Relaxed structures from a DFT study of Be on Au's site at the top of the slip by 1/6[11-2] on (111) in Au (Fm-3m)

They can include metastable forms and reference structures, such as a clean host or a free molecule. Learned potentials proposed many of the starting structures, and made any amorphous part.

A guest at one site (Au107Be), relaxed in r2SCAN with the slip held:
108
Lattice="8.7494 -5.0515 0 0 10.1029 0 0.802 0.4631 21.5242" pbc="T T T"
Au 5.829 -1.687 1.141
Au 8.75 -1.687 1.149
Au 7.285 0.844 1.145
Au 1.454 5.891 1.141
Au 4.374 5.887 1.145
Au 2.915 8.421 1.149
Au 1.462 0.844 1.157
Au 4.375 0.843 1.16
Au 2.918 3.367 1.16
Au 5.835 3.369 1.164
Au 8.751 3.374 1.152
Au 7.297 5.892 1.152
Au 4.366 -0.838 3.544
Au 7.28 -0.84 3.515
Au 8.739 1.692 3.517
Au 1.457 4.2 3.544
Au 2.912 6.724 3.515
Au 5.835 6.722 3.517
Au 8.759 -3.37 3.552
Au 2.921 1.687 3.56
Au 5.831 1.689 3.552
Au 4.378 4.206 3.552
Au 7.306 4.218 3.563
Au 1.461 9.271 3.552
Au 7.268 -2.517 5.885
Au 5.805 0.011 5.936
Au 8.725 0.022 5.879
Au 7.304 2.553 5.948
Au 2.912 5.021 5.936
Au 5.863 5.049 5.948
Au 4.382 7.545 5.879
Au 1.454 7.553 5.885
Au 2.887 0.014 5.976
Au 1.455 2.494 5.976
Au 4.389 2.534 5.956
Au 8.803 5.082 6.01
Be 1.435 0.829 8.149
Au 8.696 -1.597 8.221
Au 2.965 8.329 8.221
Au 5.826 -1.68 8.293
Au 4.208 0.807 8.34
Au 7.254 0.906 8.305
Au 2.803 3.241 8.34
Au 5.847 3.376 8.332
Au 8.883 3.481 8.335
Au 4.411 5.83 8.305
Au 1.459 5.886 8.293
Au 7.457 5.953 8.335
Au 2.221 -0.317 10.46
Au 0.836 2.082 10.46
Au 6.629 -2.9 10.746
Au 5.184 -0.377 10.75
Au 8.108 -0.401 10.736
Au 2.265 4.678 10.75
Au 0.803 7.191 10.746
Au 3.706 7.222 10.736
Au 6.64 2.139 10.775
Au 3.741 2.16 10.794
Au 5.172 4.681 10.775
Au 8.067 4.658 10.782
Au 0.833 0.481 13.047
Au 5.176 -2.068 13.133
Au 8.115 -2.084 13.091
Au 3.705 0.444 13.1
Au 6.638 0.448 13.144
Au 2.237 2.987 13.1
Au 0.797 5.516 13.133
Au 3.707 5.525 13.144
Au 2.253 8.07 13.091
Au 5.173 2.986 13.164
Au 8.099 2.991 13.152
Au 6.64 5.518 13.152
Au 8.105 -3.747 15.498
Au 3.717 -1.221 15.502
Au 6.638 -1.23 15.514
Au 2.261 1.306 15.486
Au 5.175 1.297 15.52
Au 8.091 1.305 15.523
Au 0.801 3.829 15.502
Au 3.711 3.833 15.52
Au 6.634 3.83 15.531
Au 2.254 6.364 15.514
Au 5.176 6.355 15.523
Au 0.807 8.893 15.498
Au 6.639 -2.908 17.9
Au 2.262 -0.376 17.888
Au 5.175 -0.382 17.899
Au 8.093 -0.381 17.898
Au 0.806 2.147 17.888
Au 3.715 2.145 17.896
Au 6.634 2.146 17.91
Au 2.257 4.672 17.899
Au 5.176 4.672 17.91
Au 8.098 4.675 17.897
Au 0.801 7.203 17.9
Au 3.717 7.2 17.898
Au 5.175 -2.065 20.285
Au 8.096 -2.066 20.283
Au 0.805 0.465 20.285
Au 3.719 0.465 20.288
Au 6.633 0.462 20.287
Au 2.262 2.989 20.288
Au 5.175 2.988 20.296
Au 8.093 2.992 20.291
Au 0.799 5.514 20.285
Au 3.717 5.513 20.287
Au 6.637 5.512 20.291
Au 2.259 8.045 20.283

A guest at one site (Au107Be), relaxed in r2SCAN with the slip held:
108
Lattice="8.7494 -5.0515 0 0 10.1029 0 0.802 0.4631 21.5242" pbc="T T T"
Au 5.825 -1.674 1.144
Au 7.294 0.834 1.134
Au 5.836 3.369 1.124
Au 8.759 3.367 1.141
Au 1.463 5.882 1.144
Au 4.369 5.9 1.134
Au 7.295 5.902 1.141
Au 8.748 -1.691 1.153
Au 4.359 0.848 1.17
Au 1.475 0.851 1.198
Au 2.914 3.351 1.17
Au 2.909 8.421 1.153
Au 4.343 -0.858 3.536
Au 7.26 -0.853 3.543
Au 5.838 1.679 3.507
Au 8.741 1.673 3.523
Au 1.428 4.19 3.536
Au 4.373 4.217 3.507
Au 7.314 4.223 3.496
Au 2.891 6.714 3.543
Au 5.819 6.733 3.523
Au 8.763 -3.37 3.55
Au 1.464 9.274 3.55
Au 3.01 1.738 3.744
Be 4.833 2.79 5.404
Au 7.233 -2.523 5.906
Au 8.718 -0.016 5.907
Au 5.718 0.105 5.906
Au 7.215 2.512 5.899
Au 2.95 4.899 5.906
Au 5.783 4.992 5.899
Au 8.715 5.032 5.915
Au 1.431 7.525 5.906
Au 4.346 7.558 5.907
Au 2.877 -0.013 5.954
Au 1.427 2.498 5.954
Au 5.794 3.345 8.238
Au 5.835 -1.658 8.272
Au 8.752 -1.674 8.3
Au 1.455 0.84 8.326
Au 7.296 0.843 8.294
Au 4.36 0.868 8.273
Au 2.932 3.342 8.273
Au 8.749 3.362 8.281
Au 1.482 5.882 8.272
Au 4.378 5.897 8.294
Au 7.286 5.896 8.281
Au 2.927 8.416 8.3
Au 6.633 -2.902 10.732
Au 5.183 -0.378 10.746
Au 3.708 2.141 10.741
Au 6.627 2.155 10.726
Au 2.264 4.678 10.746
Au 5.18 4.661 10.726
Au 8.095 4.674 10.734
Au 0.804 7.195 10.732
Au 2.263 -0.388 10.761
Au 8.094 -0.372 10.751
Au 0.795 2.154 10.761
Au 3.725 7.196 10.751
Au 5.179 -2.063 13.137
Au 8.088 -2.06 13.141
Au 0.799 0.461 13.14
Au 3.718 0.464 13.139
Au 6.634 0.47 13.135
Au 2.261 2.988 13.139
Au 5.177 2.989 13.128
Au 8.093 2.989 13.125
Au 0.803 5.516 13.137
Au 3.724 5.51 13.135
Au 6.636 5.514 13.125
Au 2.26 8.034 13.141
Au 8.093 -3.747 15.519
Au 3.718 -1.221 15.521
Au 6.633 -1.219 15.522
Au 2.261 1.305 15.524
Au 5.176 1.308 15.52
Au 8.092 1.306 15.517
Au 0.802 3.83 15.521
Au 3.72 3.828 15.52
Au 6.637 3.832 15.513
Au 2.261 6.354 15.522
Au 5.177 6.355 15.517
Au 0.802 8.882 15.519
Au 6.635 -2.902 17.899
Au 2.261 -0.378 17.909
Au 5.172 -0.374 17.906
Au 8.093 -0.377 17.901
Au 0.803 2.147 17.909
Au 3.716 2.146 17.911
Au 6.634 2.148 17.902
Au 2.263 4.666 17.906
Au 5.177 4.671 17.902
Au 8.094 4.673 17.9
Au 0.804 7.197 17.899
Au 3.72 7.197 17.901
Au 5.173 -2.058 20.282
Au 8.092 -2.059 20.287
Au 0.804 0.464 20.293
Au 3.713 0.467 20.305
Au 6.632 0.466 20.286
Au 2.261 2.982 20.305
Au 5.174 2.987 20.291
Au 8.098 2.989 20.279
Au 0.805 5.509 20.282
Au 3.72 5.51 20.286
Au 6.638 5.519 20.279
Au 2.263 8.037 20.287

A guest at one site (Au107Be), relaxed in r2SCAN with the slip held:
108
Lattice="8.7494 -5.0515 0 0 10.1029 0 0.802 0.4631 21.5242" pbc="T T T"
Au 8.736 -1.676 1.138
Au 5.846 3.375 1.138
Au 2.916 8.404 1.138
Au 5.822 -1.677 1.155
Au 7.279 0.848 1.156
Au 1.497 0.864 1.211
Au 4.336 0.864 1.21
Au 2.916 3.323 1.21
Au 8.761 3.375 1.156
Au 1.459 5.88 1.155
Au 4.374 5.88 1.156
Au 7.303 5.9 1.156
Au 8.821 -3.368 3.521
Au 4.339 -0.781 3.521
Au 7.291 -0.842 3.521
Be 2.917 1.684 3.524
Au 5.762 1.684 3.522
Au 8.749 1.684 3.521
Au 1.494 4.148 3.521
Au 4.339 4.148 3.522
Au 7.291 4.21 3.521
Au 2.916 6.735 3.521
Au 5.833 6.735 3.521
Au 1.494 9.323 3.521
Au 2.917 0.045 5.833
Au 1.497 2.504 5.833
Au 4.336 2.504 5.834
Au 7.303 -2.532 5.886
Au 5.846 -0.008 5.905
Au 8.76 -0.007 5.886
Au 7.279 2.519 5.887
Au 5.821 5.044 5.887
Au 8.737 5.044 5.906
Au 2.916 5.067 5.905
Au 1.458 7.591 5.886
Au 4.374 7.59 5.886
Au 5.834 -1.686 8.285
Au 8.756 -1.689 8.27
Au 1.464 0.845 8.269
Au 4.371 0.843 8.27
Au 7.293 0.842 8.286
Au 2.916 3.364 8.27
Au 5.826 3.364 8.272
Au 8.748 3.366 8.286
Au 1.457 5.895 8.285
Au 4.376 5.895 8.286
Au 7.29 5.893 8.286
Au 2.915 8.428 8.27
Au 6.635 -2.904 10.742
Au 2.259 -0.378 10.735
Au 5.176 -0.376 10.737
Au 8.096 -0.38 10.738
Au 0.802 2.145 10.735
Au 3.719 2.147 10.735
Au 6.634 2.147 10.738
Au 2.262 4.67 10.737
Au 5.176 4.672 10.738
Au 8.092 4.672 10.743
Au 0.802 7.198 10.742
Au 3.719 7.201 10.738
Au 5.176 -2.062 13.135
Au 8.093 -2.062 13.134
Au 0.803 0.464 13.134
Au 3.718 0.464 13.132
Au 6.634 0.463 13.133
Au 2.261 2.988 13.132
Au 5.176 2.989 13.133
Au 8.093 2.988 13.135
Au 0.802 5.514 13.135
Au 3.718 5.514 13.133
Au 6.635 5.515 13.135
Au 2.261 8.04 13.134
Au 8.094 -3.747 15.522
Au 3.718 -1.219 15.521
Au 6.635 -1.22 15.522
Au 2.26 1.305 15.523
Au 5.177 1.305 15.523
Au 8.093 1.305 15.521
Au 0.803 3.829 15.521
Au 3.719 3.831 15.523
Au 6.634 3.83 15.522
Au 2.261 6.356 15.522
Au 5.176 6.356 15.521
Au 0.802 8.883 15.522
Au 6.635 -2.905 17.905
Au 2.261 -0.378 17.911
Au 5.176 -0.378 17.91
Au 8.092 -0.378 17.907
Au 0.804 2.147 17.911
Au 3.719 2.147 17.911
Au 6.634 2.147 17.911
Au 2.261 4.671 17.91
Au 5.177 4.671 17.911
Au 8.095 4.673 17.907
Au 0.802 7.198 17.905
Au 3.718 7.197 17.907
Au 5.177 -2.065 20.289
Au 8.091 -2.062 20.289
Au 0.811 0.468 20.304
Au 3.718 0.468 20.306
Au 6.626 0.468 20.304
Au 2.264 2.987 20.306
Au 5.172 2.986 20.306
Au 8.096 2.989 20.29
Au 0.8 5.516 20.289
Au 3.719 5.504 20.304
Au 6.637 5.516 20.29
Au 2.259 8.038 20.289

A guest at one site (Au107Be), relaxed in r2SCAN with the slip held:
108
Lattice="8.7494 -5.0515 0 0 10.1029 0 0.802 0.4631 21.5242" pbc="T T T"
Au 5.833 -1.684 1.14
Au 8.785 -1.745 1.14
Be 1.459 0.842 1.14
Au 4.304 0.842 1.14
Au 7.291 0.842 1.14
Au 2.881 3.306 1.14
Au 5.833 3.368 1.14
Au 8.785 3.429 1.139
Au 1.458 5.893 1.14
Au 4.375 5.893 1.14
Au 7.362 5.893 1.139
Au 2.881 8.48 1.14
Au 8.788 -3.39 3.45
Au 4.388 -0.849 3.523
Au 7.302 -0.849 3.505
Au 2.878 1.661 3.45
Au 5.821 1.678 3.505
Au 8.75 1.698 3.505
Au 1.458 4.225 3.523
Au 4.363 4.202 3.505
Au 7.278 4.202 3.523
Au 2.916 6.748 3.505
Au 5.845 6.729 3.505
Au 1.458 9.306 3.45
Au 7.3 -2.531 5.88
Au 2.913 0.002 5.879
Au 5.835 0 5.896
Au 8.748 0.002 5.895
Au 1.459 2.521 5.879
Au 4.366 2.521 5.881
Au 7.289 2.524 5.896
Au 2.917 5.053 5.896
Au 5.83 5.051 5.896
Au 8.754 5.054 5.879
Au 1.459 7.587 5.88
Au 4.376 7.575 5.895
Au 5.834 -1.685 8.286
Au 8.75 -1.685 8.283
Au 1.457 0.841 8.283
Au 4.373 0.841 8.282
Au 7.291 0.842 8.289
Au 2.915 3.367 8.282
Au 5.833 3.368 8.288
Au 8.75 3.369 8.282
Au 1.458 5.895 8.286
Au 4.375 5.893 8.289
Au 7.293 5.893 8.282
Au 2.916 8.42 8.283
Au 6.635 -2.905 10.744
Au 2.26 -0.379 10.743
Au 5.176 -0.378 10.743
Au 8.093 -0.38 10.744
Au 0.802 2.147 10.743
Au 3.718 2.146 10.741
Au 6.635 2.147 10.746
Au 2.261 4.672 10.743
Au 5.177 4.672 10.746
Au 8.094 4.673 10.743
Au 0.802 7.198 10.744
Au 3.718 7.199 10.744
Au 5.177 -2.062 13.139
Au 8.094 -2.064 13.14
Au 0.802 0.463 13.141
Au 3.719 0.463 13.141
Au 6.635 0.463 13.139
Au 2.261 2.989 13.141
Au 5.175 2.988 13.14
Au 8.093 2.989 13.14
Au 0.803 5.514 13.139
Au 3.718 5.515 13.139
Au 6.635 5.514 13.14
Au 2.26 8.042 13.14
Au 8.095 -3.746 15.529
Au 3.717 -1.22 15.529
Au 6.633 -1.22 15.525
Au 2.261 1.305 15.529
Au 5.175 1.305 15.53
Au 8.093 1.305 15.523
Au 0.803 3.829 15.529
Au 3.718 3.829 15.53
Au 6.636 3.831 15.526
Au 2.26 6.355 15.525
Au 5.176 6.356 15.523
Au 0.803 8.883 15.529
Au 6.633 -2.904 17.907
Au 2.26 -0.374 17.924
Au 5.168 -0.374 17.923
Au 8.092 -0.377 17.908
Au 0.806 2.144 17.924
Au 3.714 2.144 17.924
Au 6.637 2.148 17.908
Au 2.26 4.662 17.923
Au 5.179 4.674 17.908
Au 8.102 4.678 17.922
Au 0.801 7.196 17.907
Au 3.719 7.196 17.908
Au 5.165 -2.055 20.298
Au 8.08 -2.055 20.28
Au 6.623 0.469 20.298
Au 5.19 2.996 20.281
Au 8.105 2.996 20.298
Au 0.803 5.501 20.298
Au 3.718 5.501 20.298
Au 6.647 5.521 20.298
Au 2.26 8.025 20.28
Au 0.841 0.486 20.353
Au 3.68 0.485 20.353
Au 2.26 2.944 20.353

A guest at one site (Au107Be), relaxed in r2SCAN with the slip held:
108
Lattice="8.7494 -5.0515 0 0 10.1029 0 0.802 0.4631 21.5242" pbc="T T T"
Au 5.844 -1.691 1.124
Au 8.75 -1.669 1.142
Au 1.419 0.819 1.069
Au 4.363 0.836 1.124
Au 7.292 0.856 1.123
Au 2.905 3.36 1.124
Au 5.82 3.36 1.141
Au 8.75 3.412 1.069
Au 1.458 5.907 1.124
Au 4.387 5.887 1.123
Au 7.33 5.871 1.069
Au 2.93 8.412 1.142
Au 8.75 -3.372 3.497
Au 4.377 -0.842 3.514
Au 7.29 -0.84 3.514
Au 2.908 1.679 3.499
Au 5.831 1.682 3.513
Au 8.749 1.694 3.499
Au 1.459 4.212 3.514
Au 4.372 4.209 3.513
Au 7.295 4.212 3.497
Au 2.918 6.734 3.514
Au 5.842 6.73 3.499
Au 1.454 9.263 3.497
Au 7.292 -2.527 5.893
Au 2.915 0 5.892
Au 5.833 0 5.899
Au 8.75 0.002 5.896
Au 1.457 2.525 5.892
Au 4.373 2.525 5.896
Au 7.291 2.527 5.892
Au 2.917 5.052 5.899
Au 5.834 5.051 5.892
Au 8.749 5.051 5.893
Au 1.458 7.579 5.893
Au 4.376 7.576 5.896
Au 5.833 -1.685 8.29
Au 8.749 -1.685 8.29
Au 1.459 0.843 8.289
Au 4.375 0.842 8.29
Au 7.291 0.842 8.291
Au 2.916 3.368 8.29
Au 5.834 3.368 8.29
Au 8.749 3.368 8.289
Au 1.457 5.894 8.29
Au 4.375 5.893 8.291
Au 7.291 5.893 8.289
Au 2.915 8.42 8.29
Au 6.636 -2.905 10.75
Au 5.176 -0.379 10.749
Au 8.094 -0.379 10.749
Au 3.718 2.146 10.75
Au 2.26 4.672 10.749
Au 0.802 7.2 10.75
Au 3.718 7.199 10.749
Au 2.26 -0.378 10.751
Au 0.802 2.147 10.751
Au 6.635 2.147 10.75
Au 5.177 4.673 10.75
Au 8.092 4.672 10.751
Au 5.175 -2.062 13.144
Au 8.094 -2.064 13.147
Au 0.802 0.463 13.147
Au 3.717 0.464 13.148
Au 6.635 0.463 13.141
Au 2.26 2.987 13.148
Au 5.178 2.99 13.144
Au 8.094 2.99 13.148
Au 0.802 5.513 13.144
Au 3.718 5.515 13.141
Au 6.636 5.515 13.148
Au 2.259 8.042 13.147
Au 8.097 -3.749 15.543
Au 3.71 -1.216 15.541
Au 6.633 -1.219 15.526
Au 2.256 1.302 15.543
Au 5.179 1.306 15.527
Au 8.092 1.303 15.526
Au 0.802 3.821 15.541
Au 3.72 3.832 15.527
Au 6.644 3.836 15.541
Au 2.261 6.354 15.526
Au 5.175 6.357 15.526
Au 0.802 8.887 15.543
Au 6.622 -2.897 17.898
Au 5.165 -0.372 17.917
Au 8.094 -0.392 17.916
Au 3.731 2.154 17.899
Au 6.646 2.154 17.916
Au 2.26 4.659 17.917
Au 5.189 4.679 17.916
Au 0.802 7.183 17.898
Au 3.707 7.206 17.916
Au 2.222 -0.357 17.971
Au 0.802 2.102 17.971
Au 8.132 4.695 17.971
Au 5.177 -2.063 20.282
Au 8.129 -2.124 20.282
Be 0.802 0.463 20.282
Au 3.647 0.463 20.282
Au 6.635 0.463 20.282
Au 2.225 2.927 20.282
Au 5.177 2.989 20.282
Au 8.129 3.05 20.282
Au 0.802 5.515 20.282
Au 3.719 5.514 20.282
Au 6.706 5.515 20.282
Au 2.225 8.102 20.282

A guest at one site (Au107Be), relaxed in r2SCAN with the slip held:
108
Lattice="8.7494 -5.0515 0 0 10.1029 0 0.802 0.4631 21.5242" pbc="T T T"
Au 5.832 -1.686 1.131
Au 8.752 -1.687 1.146
Au 1.46 0.847 1.141
Au 4.371 0.843 1.138
Au 7.282 0.84 1.131
Au 2.917 3.369 1.147
Au 5.835 3.369 1.146
Au 8.747 3.369 1.13
Au 1.455 5.894 1.127
Au 4.381 5.89 1.133
Au 7.299 5.892 1.143
Au 2.915 8.419 1.123
Au 4.371 -0.843 3.514
Au 7.283 -0.847 3.515
Au 2.911 1.698 3.541
Au 5.819 1.684 3.528
Au 8.732 1.681 3.498
Au 1.459 4.207 3.533
Au 4.383 4.211 3.534
Au 7.298 4.215 3.541
Au 2.924 6.728 3.497
Au 5.85 6.726 3.521
Au 1.454 9.264 3.508
Au 8.762 -3.362 3.551
Au 1.443 7.544 5.847
Au 7.306 -2.518 5.925
Au 2.884 0 5.891
Au 5.787 0.007 5.915
Au 8.724 0.016 5.877
Au 4.365 2.542 5.938
Au 7.266 2.528 5.909
Au 2.925 5.058 5.905
Au 5.883 5.06 5.949
Au 8.794 5.058 5.95
Au 4.401 7.555 5.877
Au 1.468 2.512 6.012
Be 1.465 0.263 8.02
Au 2.908 8.353 8.214
Au 5.843 -1.651 8.271
Au 8.779 -1.508 8.271
Au 3.926 0.878 8.321
Au 7.128 0.883 8.292
Au 5.81 3.39 8.308
Au 8.73 3.356 8.308
Au 2.907 3.491 8.316
Au 4.531 5.941 8.297
Au 1.45 5.95 8.283
Au 7.77 -4.088 8.364
Au 2.225 -0.308 10.508
Au 0.811 2.13 10.593
Au 6.631 -2.929 10.696
Au 5.174 -0.367 10.689
Au 8.08 -0.392 10.748
Au 3.729 7.206 10.718
Au 6.64 2.132 10.758
Au 3.719 2.181 10.771
Au 8.099 4.629 10.785
Au 2.248 4.681 10.766
Au 5.19 4.664 10.755
Au 0.827 7.186 10.76
Au 5.182 -2.065 13.1
Au 8.096 -2.081 13.103
Au 3.711 0.446 13.073
Au 0.831 0.472 13.071
Au 6.627 0.452 13.126
Au 2.241 2.987 13.117
Au 5.172 2.991 13.148
Au 8.096 2.986 13.149
Au 0.796 5.514 13.143
Au 3.715 5.526 13.134
Au 6.639 5.52 13.136
Au 2.266 8.065 13.084
Au 8.105 -3.751 15.495
Au 3.719 -1.221 15.483
Au 6.635 -1.227 15.5
Au 2.266 1.303 15.484
Au 5.172 1.299 15.501
Au 8.086 1.304 15.518
Au 0.801 3.828 15.506
Au 3.712 3.836 15.512
Au 6.632 3.831 15.52
Au 2.256 6.366 15.508
Au 5.179 6.359 15.509
Au 0.808 8.887 15.495
Au 6.639 -2.906 17.888
Au 2.264 -0.377 17.879
Au 5.176 -0.381 17.882
Au 8.091 -0.382 17.89
Au 0.805 2.145 17.883
Au 3.716 2.145 17.885
Au 6.631 2.147 17.898
Au 2.257 4.672 17.893
Au 5.176 4.674 17.896
Au 8.097 4.675 17.889
Au 0.801 7.201 17.891
Au 3.719 7.2 17.885
Au 5.179 -2.065 20.269
Au 8.099 -2.066 20.277
Au 0.804 0.466 20.274
Au 3.718 0.466 20.271
Au 6.632 0.459 20.273
Au 2.262 2.991 20.278
Au 5.173 2.991 20.282
Au 8.089 2.989 20.276
Au 0.8 5.512 20.277
Au 3.719 5.515 20.276
Au 6.638 5.513 20.278
Au 2.258 8.041 20.266

A guest at one site (Au107Be), relaxed in r2SCAN with the slip held:
108
Lattice="8.7494 -5.0515 0 0 10.1029 0 0.802 0.4631 21.5242" pbc="T T T"
Au 5.833 -1.686 1.148
Au 8.746 -1.684 1.135
Au 1.455 0.841 1.135
Au 2.919 3.365 1.142
Au 5.832 3.363 1.149
Au 8.753 3.368 1.141
Au 1.459 5.895 1.132
Au 4.378 5.897 1.135
Au 7.288 5.896 1.143
Au 2.916 8.422 1.138
Au 4.376 0.845 1.154
Au 7.291 0.84 1.152
Au 8.749 -3.371 3.519
Au 4.377 -0.843 3.521
Au 7.28 -0.84 3.532
Au 8.752 1.686 3.519
Au 1.455 4.207 3.501
Au 4.366 4.179 3.541
Au 7.294 4.21 3.518
Au 2.927 6.735 3.514
Au 5.832 6.708 3.547
Au 1.47 9.274 3.528
Au 2.939 1.706 3.554
Au 5.801 1.71 3.557
Au 7.229 -2.516 5.9
Au 8.71 0.015 5.89
Au 2.912 0.096 5.891
Au 5.753 0.101 5.901
Au 1.437 2.543 5.863
Au 7.235 2.535 5.906
Au 5.711 4.916 5.92
Au 2.884 5.047 5.857
Au 8.706 5.067 5.897
Au 1.435 7.611 5.887
Au 4.357 7.585 5.898
Be 4.877 2.361 6.462
Au 3.024 3.311 8.083
Au 5.806 -1.679 8.283
Au 8.769 -1.677 8.268
Au 4.352 0.837 8.279
Au 7.297 0.823 8.319
Au 1.423 0.856 8.274
Au 8.754 3.371 8.281
Au 1.452 5.871 8.255
Au 4.338 5.903 8.293
Au 7.267 5.928 8.268
Au 2.888 8.422 8.267
Au 5.877 3.395 8.355
Au 6.633 -2.9 10.744
Au 2.26 -0.37 10.728
Au 5.176 -0.375 10.745
Au 8.108 -0.393 10.746
Au 0.8 2.143 10.733
Au 3.712 2.163 10.708
Au 2.275 4.651 10.669
Au 8.081 4.669 10.727
Au 0.808 7.188 10.728
Au 3.71 7.209 10.737
Au 6.639 2.136 10.777
Au 5.168 4.691 10.769
Au 5.173 -2.066 13.136
Au 8.095 -2.066 13.134
Au 0.801 0.463 13.121
Au 3.717 0.468 13.123
Au 6.638 0.455 13.141
Au 2.263 2.996 13.108
Au 5.173 2.988 13.136
Au 8.101 2.989 13.136
Au 0.806 5.514 13.12
Au 3.707 5.517 13.124
Au 6.64 5.515 13.141
Au 2.258 8.044 13.124
Au 8.096 -3.747 15.517
Au 3.717 -1.22 15.511
Au 6.636 -1.225 15.52
Au 2.261 1.31 15.502
Au 5.176 1.305 15.515
Au 8.094 1.303 15.517
Au 0.804 3.831 15.507
Au 3.716 3.832 15.508
Au 6.635 3.829 15.517
Au 2.259 6.358 15.51
Au 5.173 6.353 15.516
Au 0.805 8.885 15.515
Au 6.635 -2.906 17.899
Au 2.261 -0.375 17.896
Au 5.175 -0.377 17.898
Au 8.094 -0.378 17.899
Au 0.804 2.148 17.896
Au 3.716 2.147 17.896
Au 6.635 2.145 17.902
Au 2.261 4.671 17.894
Au 5.176 4.671 17.899
Au 8.092 4.671 17.897
Au 0.803 7.199 17.896
Au 3.719 7.199 17.897
Au 5.176 -2.06 20.279
Au 8.091 -2.064 20.28
Au 0.799 0.462 20.277
Au 3.722 0.467 20.286
Au 6.636 0.463 20.289
Au 2.261 2.99 20.282
Au 5.177 2.988 20.284
Au 8.094 2.988 20.287
Au 0.8 5.515 20.278
Au 3.718 5.513 20.28
Au 6.636 5.51 20.286
Au 2.26 8.043 20.277

A guest at one site (Au107Be), relaxed in r2SCAN with the slip held:
108
Lattice="8.7494 -5.0515 0 0 10.1029 0 0.802 0.4631 21.5242" pbc="T T T"
Au 5.835 -1.677 1.132
Au 8.746 -1.65 1.145
Au 1.463 0.849 1.143
Au 4.384 0.836 1.109
Au 5.834 3.402 1.147
Au 8.748 3.383 1.141
Au 2.913 8.391 1.107
Au 7.282 0.873 1.156
Au 1.462 5.882 1.163
Au 4.363 5.881 1.161
Au 7.298 5.922 1.156
Au 2.918 3.27 1.336
Be 2.97 1.193 3.027
Au 8.868 -3.32 3.519
Au 4.352 -0.783 3.507
Au 7.286 -0.804 3.516
Au 5.665 1.724 3.514
Au 8.719 1.734 3.517
Au 7.295 4.237 3.519
Au 2.914 6.773 3.525
Au 5.858 6.777 3.517
Au 1.496 9.353 3.513
Au 1.466 4.238 3.559
Au 4.36 4.239 3.562
Au 2.923 0.05 5.842
Au 7.31 -2.537 5.877
Au 5.835 -0.007 5.898
Au 8.743 -0.006 5.899
Au 1.489 2.519 5.868
Au 4.344 2.522 5.882
Au 7.269 2.512 5.874
Au 5.839 5.043 5.9
Au 8.75 5.046 5.897
Au 2.913 5.055 5.917
Au 1.453 7.585 5.883
Au 4.378 7.578 5.89
Au 5.833 -1.689 8.28
Au 8.743 -1.686 8.287
Au 1.467 0.843 8.268
Au 4.372 0.838 8.274
Au 7.29 0.845 8.286
Au 2.915 3.366 8.285
Au 5.841 3.369 8.293
Au 8.749 3.366 8.278
Au 1.454 5.897 8.289
Au 4.376 5.894 8.29
Au 7.293 5.896 8.284
Au 2.914 8.422 8.265
Au 6.637 -2.904 10.741
Au 2.259 -0.38 10.731
Au 5.177 -0.379 10.734
Au 8.098 -0.377 10.742
Au 0.804 2.141 10.733
Au 3.72 2.145 10.735
Au 6.633 2.143 10.743
Au 2.262 4.671 10.739
Au 5.173 4.675 10.743
Au 8.09 4.67 10.738
Au 0.8 7.202 10.743
Au 3.717 7.205 10.736
Au 5.176 -2.064 13.13
Au 8.096 -2.063 13.131
Au 0.804 0.464 13.13
Au 3.718 0.463 13.128
Au 6.633 0.462 13.13
Au 2.262 2.988 13.129
Au 5.174 2.99 13.133
Au 8.091 2.991 13.134
Au 0.803 5.514 13.133
Au 3.717 5.514 13.134
Au 6.635 5.514 13.132
Au 2.261 8.039 13.131
Au 8.094 -3.747 15.514
Au 3.717 -1.223 15.512
Au 6.638 -1.222 15.512
Au 2.261 1.305 15.516
Au 5.176 1.306 15.515
Au 8.092 1.305 15.512
Au 0.808 3.831 15.517
Au 3.718 3.833 15.523
Au 6.63 3.834 15.52
Au 2.26 6.356 15.522
Au 5.176 6.356 15.519
Au 0.799 8.881 15.513
Au 6.638 -2.906 17.897
Au 2.258 -0.382 17.894
Au 5.178 -0.382 17.889
Au 8.099 -0.378 17.893
Au 0.807 2.147 17.9
Au 6.631 2.15 17.898
Au 3.718 2.15 17.904
Au 2.265 4.672 17.917
Au 5.172 4.675 17.916
Au 8.09 4.675 17.898
Au 0.798 7.197 17.898
Au 3.717 7.195 17.905
Au 5.181 -2.07 20.275
Au 8.105 -2.063 20.278
Au 0.799 0.466 20.281
Au 3.716 0.459 20.264
Au 6.643 0.463 20.267
Au 2.274 2.997 20.311
Au 5.165 3.001 20.303
Au 8.082 2.991 20.282
Au 0.805 5.519 20.289
Au 3.717 5.497 20.332
Au 6.632 5.521 20.289
Au 2.252 8.032 20.277
